Relaxed structures from a DFT study of these cases:
- In in place of one Ru atom 1.3 Å below the Al-terminated RuAl(100) surface
- In in place of one Ru atom 4.3 Å below the Al-terminated RuAl(100) surface

They can include metastable forms, forms that only their symmetry keeps from distorting, and reference structures, such as a clean host or a free molecule. Many lattices were held, and may come from another functional. Learned potentials proposed many of the starting structures, and made any amorphous part.

A slab (40 Al, 1 In and 31 Ru atoms), relaxed in rev-vdW-DF2 with the first 24 atoms held:
72
Lattice="8.4615 0 0 0 8.4615 0 0 0 25.5" pbc="T T F"
Al 0 0 5.5
Al 4.231 0 5.5
Al 2.115 2.115 5.5
Al 6.346 2.115 5.5
Al 0 4.231 5.5
Al 4.231 4.231 5.5
Al 2.115 6.346 5.5
Al 6.346 6.346 5.5
Ru 2.115 0 6.996
Ru 6.346 0 6.996
Ru 0 2.115 6.996
Ru 4.231 2.115 6.996
Ru 2.115 4.231 6.996
Ru 6.346 4.231 6.996
Ru 0 6.346 6.996
Ru 4.231 6.346 6.996
Al 0 0 8.492
Al 4.231 0 8.492
Al 2.115 2.115 8.492
Al 6.346 2.115 8.492
Al 0 4.231 8.492
Al 4.231 4.231 8.492
Al 2.115 6.346 8.492
Al 6.346 6.346 8.492
Ru 2.115 0 9.979
Ru 6.346 0 9.988
Ru 0 2.116 9.99
Ru 4.231 2.116 9.99
Ru 2.115 4.231 9.988
Ru 6.346 4.231 9.979
Ru 0 6.346 9.99
Ru 4.231 6.346 9.99
Al 0.024 0 11.472
Al 4.206 0 11.471
Al 2.115 2.092 11.472
Al 6.346 2.138 11.476
Al 4.253 4.231 11.476
Al 8.439 4.231 11.476
Al 6.346 6.324 11.477
Al 2.115 6.371 11.471
Ru 6.345 0.001 12.903
Ru 2.115 4.232 12.902
Ru -0.001 2.116 12.997
Ru 4.231 2.116 12.997
Ru 6.346 4.231 13.01
Ru -0.001 6.346 12.997
Ru 4.231 6.346 12.997
Ru 2.115 0.001 13.058
Al 4.369 0.001 14.365
Al 8.321 0.001 14.365
Al 6.346 2.102 14.445
Al 2.115 2.256 14.364
Al 0.014 4.232 14.445
Al 4.215 4.231 14.445
Al 2.115 6.208 14.365
Al 6.346 6.362 14.445
In 2.114 0.002 15.935
Ru 6.345 0.002 16.012
Ru 2.114 4.233 16.012
Ru 6.345 4.233 16.003
Ru 0.083 2.033 16.132
Ru 4.146 2.033 16.131
Ru 0.083 6.432 16.131
Ru 4.147 6.431 16.131
Al 6.345 2.137 17.261
Al 4.249 4.232 17.261
Al 8.441 4.233 17.261
Al 6.346 6.329 17.261
Al 4.42 0.001 17.531
Al 8.27 0.001 17.532
Al 2.115 2.308 17.532
Al 2.115 6.158 17.531

A slab (40 Al, 1 In and 31 Ru atoms), relaxed in rev-vdW-DF2 with the first 24 atoms held:
72
Lattice="8.4615 0 0 0 8.4615 0 0 0 25.5" pbc="T T F"
Al 0 0 5.5
Al 4.231 0 5.5
Al 2.115 2.115 5.5
Al 6.346 2.115 5.5
Al 0 4.231 5.5
Al 4.231 4.231 5.5
Al 2.115 6.346 5.5
Al 6.346 6.346 5.5
Ru 2.115 0 6.996
Ru 6.346 0 6.996
Ru 0 2.115 6.996
Ru 4.231 2.115 6.996
Ru 2.115 4.231 6.996
Ru 6.346 4.231 6.996
Ru 0 6.346 6.996
Ru 4.231 6.346 6.996
Al 0 0 8.492
Al 4.231 0 8.492
Al 2.115 2.115 8.492
Al 6.346 2.115 8.492
Al 0 4.231 8.492
Al 4.231 4.231 8.492
Al 2.115 6.346 8.492
Al 6.346 6.346 8.492
Ru 0 2.115 9.938
Ru 4.231 6.346 9.938
Ru 2.12 0.004 9.998
Ru 6.342 0.004 9.998
Ru 4.231 2.115 10.006
Ru 2.12 4.226 9.998
Ru 6.342 4.226 9.998
Ru 0.001 6.346 10.07
Al 0 0.14 11.407
Al 0 4.09 11.407
Al 2.257 6.346 11.408
Al 6.206 6.346 11.407
Al 4.231 0.008 11.518
Al 2.124 2.115 11.518
Al 6.338 2.115 11.518
Al 4.231 4.222 11.518
Ru 0.001 2.115 13.012
Ru 4.231 2.116 13.021
Ru 2.06 4.286 13.021
Ru 6.402 4.286 13.021
In 0.001 6.346 13.01
Ru 4.232 6.346 13.012
Ru 2.061 8.406 13.021
Ru 6.402 8.406 13.022
Al 4.231 0.005 14.497
Al 2.12 2.115 14.498
Al 6.342 2.115 14.498
Al 4.231 4.226 14.498
Al 0.001 0.16 14.599
Al 0 4.07 14.599
Al 2.276 6.346 14.599
Al 6.187 6.345 14.599
Ru 0.001 6.346 15.936
Ru 4.231 2.115 16.068
Ru 2.111 4.236 16.097
Ru 6.352 4.235 16.097
Ru 2.112 8.456 16.097
Ru 6.353 8.455 16.096
Ru 0.001 2.115 16.171
Ru 4.232 6.346 16.171
Al 4.232 0.018 17.353
Al 2.134 2.115 17.353
Al 6.328 2.115 17.353
Al 4.231 4.212 17.353
Al 0.001 4.274 17.355
Al 2.073 6.346 17.355
Al 6.391 6.346 17.355
Al 0.001 8.418 17.355
